Relaxed structures: P63/mmc NbSe2(0001) on R-3m Sb(0001)

12 cells of NbSe2(0001) on 7 of Sb(0001), with [01-10] along [41-50]; the film is strained by −4.6% and −4.6% in the plane and +2.8% along its normal. The learned potential PET-MAD placed the film on the substrate, for up to three pairs of terminations. DFT then relaxed up to 6 Å on each side of the interface, with the rest of the substrate held and the rest of the film rigid, and the same atoms of each slab alone.

The interface (24 Nb, 56 Sb and 48 Se atoms), relaxed in r2SCAN+rVV10:
128
Lattice="-2.1648 11.2488 0 -8.6593 -7.4992 0 0 0 40.32" pbc="T T F"
Sb -8.659 -7.494 7.322
Sb -6.494 -3.744 7.322
Sb -8.659 0.005 7.322
Sb -4.329 0.005 7.322
Sb -6.494 3.755 7.322
Sb -2.164 3.755 7.322
Sb -4.329 7.504 7.322
Sb -8.656 -2.495 8.824
Sb -4.327 -2.495 8.824
Sb -6.492 1.255 8.824
Sb -2.162 1.255 8.824
Sb -8.656 5.004 8.824
Sb -4.327 5.004 8.824
Sb -2.162 8.754 8.824
Sb -8.654 -4.996 11.143
Sb -6.49 -1.246 11.143
Sb -2.16 -1.246 11.143
Sb -8.654 2.503 11.143
Sb -4.325 2.503 11.143
Sb -6.49 6.253 11.143
Sb -2.16 6.253 11.143
Sb -6.495 -3.75 12.633
Sb -8.659 0 12.633
Sb -4.33 0 12.633
Sb 0 0 12.633
Sb -6.495 3.75 12.633
Sb -2.165 3.75 12.633
Sb -4.33 7.499 12.633
Sb -8.659 -2.5 14.895
Sb -4.33 -2.5 14.895
Sb -6.495 1.25 14.895
Sb -2.165 1.25 14.895
Sb -8.659 5 14.895
Sb -4.33 5 14.895
Sb -2.165 8.749 14.895
Sb -8.661 -5.004 16.402
Sb -6.499 -1.254 16.402
Sb -2.168 -1.254 16.403
Sb -8.665 2.494 16.402
Sb -4.332 2.494 16.406
Sb -6.5 6.242 16.404
Sb -2.17 6.246 16.406
Sb -6.514 -3.767 18.739
Sb -8.649 0.018 18.723
Sb -4.322 -0.013 18.731
Sb -2.193 3.717 18.678
Sb -6.5 3.786 18.686
Sb -4.28 7.482 18.692
Sb -2.169 11.233 18.665
Sb -8.712 -2.5 20.208
Sb -4.302 -2.543 20.211
Sb -2.138 1.233 20.222
Sb -6.479 1.292 20.221
Sb -8.693 4.964 20.231
Sb -4.327 4.991 20.221
Sb -2.159 8.771 20.238
Se -8.976 -5.774 23.2
Se -3.629 1.104 23.215
Se -9.007 2.953 23.203
Se -5.761 3.58 23.171
Se -2.494 4.206 23.17
Se -7.88 6.116 23.216
Se -4.685 6.739 23.203
Se -1.433 7.307 23.212
Se -3.62 9.867 23.221
Se -7.883 -2.668 23.323
Se -6.865 0.437 23.327
Se -4.702 -1.998 23.359
Nb -1.823 0.543 24.925
Nb -7.188 2.388 24.949
Nb -3.957 3.017 24.929
Nb -9.305 4.867 24.923
Nb -6.076 5.427 24.936
Nb -2.909 6.035 24.926
Nb -1.807 9.18 24.916
Nb -6.099 -3.351 25.029
Nb -8.355 -0.805 25.005
Nb -5.019 -0.083 25.026
Nb -0.736 3.574 24.951
Nb -5.019 8.574 24.969
Se -8.973 -5.792 26.639
Se -9.025 2.956 26.623
Se -3.589 9.879 26.625
Se -7.929 -2.682 26.694
Se -4.665 -2.015 26.694
Se -6.877 0.48 26.682
Se -3.569 1.142 26.697
Se -5.748 3.584 26.682
Se -2.508 4.214 26.677
Se -7.885 6.042 26.705
Se -4.675 6.71 26.667
Se -1.486 7.339 26.672
Se -7.519 -4.548 29.68
Se -9.684 -2.048 29.68
Se -6.437 -1.423 29.68
Se -3.19 -0.798 29.68
Se -8.602 1.076 29.68
Se -5.354 1.701 29.68
Se -2.107 2.326 29.68
Se -10.767 3.576 29.68
Se -7.519 4.201 29.68
Se -4.272 4.826 29.68
Se -6.437 7.326 29.68
Se -3.19 7.951 29.68
Nb -9.322 -3.925 31.384
Nb -6.075 -3.3 31.384
Nb -8.24 -0.8 31.384
Nb -4.992 -0.175 31.384
Nb -1.745 0.45 31.384
Nb -10.405 1.699 31.384
Nb -7.157 2.324 31.384
Nb -3.91 2.949 31.384
Nb -9.322 4.824 31.384
Nb -6.075 5.449 31.384
Nb -2.828 6.074 31.384
Nb -4.992 8.574 31.384
Se -7.52 -4.549 33.117
Se -9.684 -2.049 33.117
Se -6.437 -1.424 33.117
Se -3.19 -0.799 33.117
Se -8.602 1.076 33.117
Se -5.355 1.701 33.117
Se -2.108 2.325 33.117
Se -10.767 3.575 33.117
Se -7.52 4.2 33.117
Se -4.272 4.825 33.117
Se -6.437 7.325 33.117
Se -3.19 7.95 33.117

The strained slab of P63/mmc NbSe2(0001) alone (24 Nb and 48 Se atoms), relaxed in r2SCAN+rVV10:
72
Lattice="-2.1648 11.2488 0 -8.6593 -7.4992 0 0 0 23.04" pbc="T T F"
Se -7.925 -2.658 6.581
Se -4.678 -2.032 6.581
Se -6.843 0.467 6.581
Se -3.595 1.092 6.581
Se -0.348 1.717 6.581
Se -9.008 2.967 6.581
Se -5.76 3.592 6.581
Se -2.513 4.217 6.581
Se -7.925 6.092 6.581
Se -4.678 6.717 6.581
Se -1.431 7.341 6.581
Se -3.595 9.841 6.581
Nb -6.126 -3.28 8.31
Nb -8.291 -0.78 8.31
Nb -5.044 -0.155 8.31
Nb -1.796 0.47 8.31
Nb -7.209 2.344 8.31
Nb -3.961 2.969 8.31
Nb -0.714 3.594 8.31
Nb -9.373 4.844 8.31
Nb -6.126 5.469 8.31
Nb -2.879 6.094 8.31
Nb -5.044 8.594 8.31
Nb -1.796 9.219 8.31
Se -7.929 -2.656 10.019
Se -4.682 -2.031 10.019
Se -6.846 0.469 10.019
Se -3.599 1.094 10.019
Se -0.352 1.719 10.019
Se -9.011 2.969 10.019
Se -5.764 3.594 10.019
Se -2.517 4.219 10.019
Se -7.929 6.093 10.019
Se -4.682 6.718 10.019
Se -1.434 7.343 10.019
Se -3.599 9.843 10.019
Se -7.565 -4.525 13.001
Se -6.482 -1.401 13.001
Se -3.235 -0.776 13.001
Se -8.647 1.099 13.001
Se -5.4 1.724 13.001
Se -2.153 2.349 13.001
Se -7.565 4.224 13.001
Se -4.317 4.849 13.001
Se -1.07 5.473 13.001
Se -6.482 7.348 13.001
Se -3.235 7.973 13.001
Se -2.153 11.098 13.001
Nb -6.12 -3.277 14.704
Nb -8.285 -0.778 14.704
Nb -5.038 -0.153 14.704
Nb -1.791 0.472 14.704
Nb -7.203 2.347 14.704
Nb -3.955 2.972 14.704
Nb -0.708 3.597 14.704
Nb -9.368 4.847 14.704
Nb -6.12 5.472 14.704
Nb -2.873 6.097 14.704
Nb -5.038 8.596 14.704
Nb -1.791 9.221 14.704
Se -7.565 -4.526 16.437
Se -6.483 -1.402 16.437
Se -3.235 -0.776 16.437
Se -8.648 1.098 16.437
Se -5.4 1.723 16.437
Se -2.153 2.348 16.437
Se -7.565 4.223 16.437
Se -4.318 4.848 16.437
Se -1.071 5.473 16.437
Se -6.483 7.348 16.437
Se -3.235 7.972 16.437
Se -2.153 11.097 16.437
